Relaxed structures from a DFT study of the step H* + H* → H2(g) (at the two atoms of one dimer (Si-H and Ge-H)) on otherwise clean Si(001)-2×1

They can include metastable forms, forms that only their symmetry keeps from distorting, and reference structures, such as a clean host or a free molecule. Many lattices were held, and may come from another functional. Learned potentials proposed many of the starting structures, and made any amorphous part.

A slab (1 Ge, 34 H and 111 Si atoms), relaxed in r2SCAN+rVV10 with the first 64 atoms held:
146
Lattice="15.3748 0 0 0 15.3748 0 0 0 20" pbc="T T F"
H 1.922 0.789 4.75
H 5.766 0.789 4.75
H 9.609 0.789 4.75
H 13.453 0.789 4.75
H 1.922 3.055 4.75
H 5.766 3.055 4.75
H 9.609 3.055 4.75
H 13.453 3.055 4.75
H 1.922 4.633 4.75
H 5.766 4.633 4.75
H 9.609 4.633 4.75
H 13.453 4.633 4.75
H 1.922 6.899 4.75
H 5.766 6.899 4.75
H 9.609 6.899 4.75
H 13.453 6.899 4.75
H 1.922 8.476 4.75
H 5.766 8.476 4.75
H 9.609 8.476 4.75
H 13.453 8.476 4.75
H 1.922 10.742 4.75
H 5.766 10.742 4.75
H 9.609 10.742 4.75
H 13.453 10.742 4.75
H 1.922 12.32 4.75
H 5.766 12.32 4.75
H 9.609 12.32 4.75
H 13.453 12.32 4.75
H 1.922 14.586 4.75
H 5.766 14.586 4.75
H 9.609 14.586 4.75
H 13.453 14.586 4.75
Si 1.922 1.922 5.718
Si 5.766 1.922 5.718
Si 9.609 1.922 5.718
Si 13.453 1.922 5.718
Si 1.922 5.766 5.718
Si 5.766 5.766 5.718
Si 9.609 5.766 5.718
Si 13.453 5.766 5.718
Si 1.922 9.609 5.718
Si 5.766 9.609 5.718
Si 9.609 9.609 5.718
Si 13.453 9.609 5.718
Si 1.922 13.453 5.718
Si 5.766 13.453 5.718
Si 9.609 13.453 5.718
Si 13.453 13.453 5.718
Si 0 1.922 7.077
Si 3.844 1.922 7.077
Si 7.687 1.922 7.077
Si 11.531 1.922 7.077
Si 0 5.766 7.077
Si 3.844 5.766 7.077
Si 7.687 5.766 7.077
Si 11.531 5.766 7.077
Si 0 9.609 7.077
Si 3.844 9.609 7.077
Si 7.687 9.609 7.077
Si 11.531 9.609 7.077
Si 0 13.453 7.077
Si 3.844 13.453 7.077
Si 7.687 13.453 7.077
Si 11.531 13.453 7.077
Si 3.86 0 8.436
Si 7.622 0 8.43
Si 11.544 0 8.435
Si 15.312 0 8.429
Si 3.904 3.842 8.428
Si 7.673 3.842 8.434
Si 11.587 3.844 8.436
Si 15.357 3.843 8.433
Si 3.86 7.687 8.434
Si 7.631 7.687 8.428
Si 11.557 7.687 8.428
Si 15.312 7.687 8.431
Si 3.904 11.533 8.428
Si 7.673 11.533 8.434
Si 11.587 11.53 8.436
Si 15.357 11.532 8.433
Si 1.89 0 9.689
Si 9.573 0 9.689
Si 1.952 3.843 9.686
Si 9.632 3.848 9.704
Si 1.891 7.687 9.689
Si 9.591 7.687 9.677
Si 1.952 11.532 9.686
Si 9.632 11.527 9.704
Si 5.739 0 9.892
Si 13.426 0 9.886
Si 5.791 3.835 9.88
Si 13.48 3.845 9.888
Si 5.744 7.687 9.882
Si 13.429 7.687 9.891
Si 5.791 11.539 9.88
Si 13.48 11.53 9.888
Si 1.924 1.922 11.012
Si 9.608 1.918 11.021
Si 1.924 5.764 11.012
Si 9.644 5.778 11.009
Si 1.924 9.611 11.012
Si 9.644 9.597 11.008
Si 1.923 13.452 11.013
Si 9.608 13.457 11.022
Si 5.769 1.921 11.301
Si 13.457 1.92 11.293
Si 5.757 5.758 11.278
Si 13.45 5.762 11.297
Si 5.756 9.616 11.278
Si 13.45 9.613 11.298
Si 5.769 13.453 11.301
Si 13.457 13.455 11.293
Si 0.108 1.816 12.547
Si 3.738 2.029 12.548
Si 11.432 2.014 12.547
Si 3.739 5.655 12.545
Si 11.418 5.689 12.537
Si 7.796 5.802 12.502
Si 0.106 5.869 12.542
Si 0.106 9.504 12.542
Si 7.796 9.572 12.502
Si 3.738 9.721 12.545
Si 11.417 9.686 12.536
Si 3.738 13.346 12.548
Si 11.432 13.362 12.548
Si 0.108 13.557 12.547
Si 7.794 1.803 12.562
Si 7.794 13.572 12.563
Si 2.855 0 13.281
Si 10.539 0 13.291
Si 0.992 3.844 13.281
Si 8.726 3.808 13.279
Si 2.861 7.688 13.276
Si 0.992 11.529 13.282
Si 8.725 11.566 13.279
Si 8.447 7.687 13.757
Ge 10.89 7.688 13.755
Si 0.631 -0.001 14.001
Si 8.313 0 14.027
Si 3.218 3.843 14.007
Si 10.939 3.849 13.968
Si 0.637 7.686 13.992
Si 3.218 11.532 14.007
Si 10.938 11.526 13.967
H 7.86 7.686 15.126
H 11.397 7.688 15.207

A slab (1 Ge, 34 H and 111 Si atoms), relaxed in rev-vdW-DF2 with the first 64 atoms held:
146
Lattice="15.3748 0 0 0 15.3748 0 0 0 20" pbc="T T F"
H 1.922 0.789 4.75
H 5.766 0.789 4.75
H 9.609 0.789 4.75
H 13.453 0.789 4.75
H 1.922 3.055 4.75
H 5.766 3.055 4.75
H 9.609 3.055 4.75
H 13.453 3.055 4.75
H 1.922 4.633 4.75
H 5.766 4.633 4.75
H 9.609 4.633 4.75
H 13.453 4.633 4.75
H 1.922 6.899 4.75
H 5.766 6.899 4.75
H 9.609 6.899 4.75
H 13.453 6.899 4.75
H 1.922 8.476 4.75
H 5.766 8.476 4.75
H 9.609 8.476 4.75
H 13.453 8.476 4.75
H 1.922 10.742 4.75
H 5.766 10.742 4.75
H 9.609 10.742 4.75
H 13.453 10.742 4.75
H 1.922 12.32 4.75
H 5.766 12.32 4.75
H 9.609 12.32 4.75
H 13.453 12.32 4.75
H 1.922 14.586 4.75
H 5.766 14.586 4.75
H 9.609 14.586 4.75
H 13.453 14.586 4.75
Si 1.922 1.922 5.718
Si 5.766 1.922 5.718
Si 9.609 1.922 5.718
Si 13.453 1.922 5.718
Si 1.922 5.766 5.718
Si 5.766 5.766 5.718
Si 9.609 5.766 5.718
Si 13.453 5.766 5.718
Si 1.922 9.609 5.718
Si 5.766 9.609 5.718
Si 9.609 9.609 5.718
Si 13.453 9.609 5.718
Si 1.922 13.453 5.718
Si 5.766 13.453 5.718
Si 9.609 13.453 5.718
Si 13.453 13.453 5.718
Si 0 1.922 7.077
Si 3.844 1.922 7.077
Si 7.687 1.922 7.077
Si 11.531 1.922 7.077
Si 0 5.766 7.077
Si 3.844 5.766 7.077
Si 7.687 5.766 7.077
Si 11.531 5.766 7.077
Si 0 9.609 7.077
Si 3.844 9.609 7.077
Si 7.687 9.609 7.077
Si 11.531 9.609 7.077
Si 0 13.453 7.077
Si 3.844 13.453 7.077
Si 7.687 13.453 7.077
Si 11.531 13.453 7.077
Si 3.86 0 8.447
Si 7.622 0 8.442
Si 11.544 0 8.446
Si 15.311 0 8.442
Si 3.904 3.842 8.44
Si 7.673 3.842 8.445
Si 11.586 3.844 8.449
Si 15.356 3.843 8.445
Si 3.86 7.687 8.445
Si 7.632 7.687 8.441
Si 11.558 7.687 8.44
Si 15.311 7.687 8.444
Si 3.903 11.533 8.44
Si 7.673 11.533 8.445
Si 11.586 11.53 8.449
Si 15.356 11.532 8.445
Si 1.891 0 9.713
Si 9.574 0 9.714
Si 1.95 3.843 9.711
Si 9.631 3.848 9.73
Si 1.892 7.687 9.714
Si 9.592 7.687 9.702
Si 1.95 11.531 9.711
Si 9.631 11.527 9.73
Si 5.738 0 9.911
Si 13.425 0 9.905
Si 5.792 3.835 9.898
Si 13.48 3.845 9.908
Si 5.743 7.687 9.9
Si 13.428 7.687 9.913
Si 5.792 11.539 9.898
Si 13.48 11.529 9.908
Si 1.924 1.922 11.048
Si 1.923 5.764 11.05
Si 9.644 5.778 11.047
Si 1.923 9.611 11.049
Si 9.644 9.597 11.046
Si 1.923 13.452 11.049
Si 9.609 1.917 11.057
Si 9.609 13.457 11.059
Si 5.769 1.922 11.327
Si 13.457 1.92 11.319
Si 5.755 5.758 11.303
Si 13.448 5.761 11.327
Si 5.754 9.616 11.304
Si 13.448 9.613 11.327
Si 5.769 13.452 11.326
Si 13.457 13.455 11.319
Si 7.789 5.8 12.545
Si 7.789 9.573 12.544
Si 0.103 1.805 12.591
Si 7.789 1.792 12.606
Si 3.743 2.039 12.591
Si 11.438 2.022 12.591
Si 3.744 5.645 12.59
Si 11.42 5.677 12.584
Si 0.1 5.879 12.588
Si 0.101 9.494 12.587
Si 3.744 9.73 12.59
Si 11.42 9.698 12.583
Si 3.744 13.337 12.591
Si 11.438 13.354 12.592
Si 0.103 13.567 12.591
Si 7.788 13.582 12.607
Si 2.854 0 13.325
Si 10.538 0.001 13.337
Si 0.993 3.844 13.327
Si 8.732 3.802 13.328
Si 2.86 7.688 13.321
Si 0.993 11.529 13.327
Si 8.731 11.571 13.328
Si 8.44 7.687 13.812
Ge 10.898 7.688 13.81
Si 0.614 -0.001 14.09
Si 8.295 0 14.115
Si 3.235 3.842 14.096
Si 10.961 3.847 14.06
Si 0.62 7.686 14.083
Si 3.235 11.533 14.096
Si 10.96 11.528 14.059
H 7.838 7.686 15.189
H 11.408 7.688 15.277

A slab (1 Ge, 34 H and 111 Si atoms), relaxed in PBEsol with the first 64 atoms held:
146
Lattice="15.3748 0 0 0 15.3748 0 0 0 20" pbc="T T F"
H 1.922 0.789 4.75
H 5.766 0.789 4.75
H 9.609 0.789 4.75
H 13.453 0.789 4.75
H 1.922 3.055 4.75
H 5.766 3.055 4.75
H 9.609 3.055 4.75
H 13.453 3.055 4.75
H 1.922 4.633 4.75
H 5.766 4.633 4.75
H 9.609 4.633 4.75
H 13.453 4.633 4.75
H 1.922 6.899 4.75
H 5.766 6.899 4.75
H 9.609 6.899 4.75
H 13.453 6.899 4.75
H 1.922 8.476 4.75
H 5.766 8.476 4.75
H 9.609 8.476 4.75
H 13.453 8.476 4.75
H 1.922 10.742 4.75
H 5.766 10.742 4.75
H 9.609 10.742 4.75
H 13.453 10.742 4.75
H 1.922 12.32 4.75
H 5.766 12.32 4.75
H 9.609 12.32 4.75
H 13.453 12.32 4.75
H 1.922 14.586 4.75
H 5.766 14.586 4.75
H 9.609 14.586 4.75
H 13.453 14.586 4.75
Si 1.922 1.922 5.718
Si 5.766 1.922 5.718
Si 9.609 1.922 5.718
Si 13.453 1.922 5.718
Si 1.922 5.766 5.718
Si 5.766 5.766 5.718
Si 9.609 5.766 5.718
Si 13.453 5.766 5.718
Si 1.922 9.609 5.718
Si 5.766 9.609 5.718
Si 9.609 9.609 5.718
Si 13.453 9.609 5.718
Si 1.922 13.453 5.718
Si 5.766 13.453 5.718
Si 9.609 13.453 5.718
Si 13.453 13.453 5.718
Si 0 1.922 7.077
Si 3.844 1.922 7.077
Si 7.687 1.922 7.077
Si 11.531 1.922 7.077
Si 0 5.766 7.077
Si 3.844 5.766 7.077
Si 7.687 5.766 7.077
Si 11.531 5.766 7.077
Si 0 9.609 7.077
Si 3.844 9.609 7.077
Si 7.687 9.609 7.077
Si 11.531 9.609 7.077
Si 0 13.453 7.077
Si 3.844 13.453 7.077
Si 7.687 13.453 7.077
Si 11.531 13.453 7.077
Si 3.859 0 8.435
Si 7.616 0 8.43
Si 11.543 0 8.434
Si 15.305 0 8.429
Si 3.909 3.842 8.427
Si 7.674 3.842 8.433
Si 11.591 3.844 8.437
Si 15.356 3.843 8.433
Si 3.859 7.687 8.433
Si 7.626 7.687 8.428
Si 11.559 7.687 8.426
Si 15.306 7.687 8.432
Si 3.909 11.533 8.427
Si 7.674 11.533 8.433
Si 11.591 11.53 8.437
Si 15.356 11.532 8.433
Si 1.887 0 9.687
Si 9.571 0 9.687
Si 1.953 3.843 9.684
Si 9.634 3.848 9.705
Si 1.889 7.687 9.688
Si 9.59 7.687 9.674
Si 1.953 11.532 9.684
Si 9.634 11.528 9.706
Si 5.734 0 9.892
Si 13.421 0 9.886
Si 5.795 3.834 9.879
Si 13.482 3.845 9.889
Si 5.739 7.687 9.881
Si 13.425 7.687 9.894
Si 5.795 11.54 9.879
Si 13.482 11.529 9.889
Si 1.924 1.923 11.014
Si 9.609 1.917 11.024
Si 1.923 5.763 11.015
Si 9.643 5.778 11.011
Si 1.923 9.611 11.014
Si 9.643 9.596 11.011
Si 1.924 13.452 11.016
Si 9.609 13.458 11.025
Si 5.769 1.921 11.297
Si 13.458 1.919 11.289
Si 5.753 5.758 11.271
Si 13.447 5.762 11.297
Si 5.752 9.616 11.272
Si 13.447 9.613 11.298
Si 5.769 13.453 11.296
Si 13.458 13.455 11.288
Si 0.106 1.798 12.545
Si 3.742 2.047 12.545
Si 11.436 2.03 12.546
Si 3.741 5.638 12.544
Si 11.416 5.676 12.54
Si 7.789 5.804 12.496
Si 0.102 5.885 12.54
Si 0.103 9.487 12.54
Si 7.789 9.57 12.495
Si 3.741 9.738 12.544
Si 11.416 9.699 12.539
Si 3.742 13.33 12.546
Si 11.437 13.347 12.547
Si 0.106 13.574 12.546
Si 7.792 1.782 12.561
Si 7.79 13.591 12.562
Si 2.84 0.001 13.232
Si 10.524 0.001 13.247
Si 1.008 3.844 13.233
Si 8.748 3.8 13.227
Si 2.846 7.688 13.226
Si 1.008 11.529 13.234
Si 8.746 11.574 13.226
Si 8.455 7.687 13.747
Ge 10.891 7.688 13.745
Si 0.633 -0.001 14.027
Si 3.217 3.843 14.032
Si 10.943 3.849 13.995
Si 0.638 7.686 14.018
Si 3.218 11.533 14.033
Si 10.941 11.527 13.993
Si 8.314 0 14.055
H 7.865 7.686 15.131
H 11.383 7.688 15.212
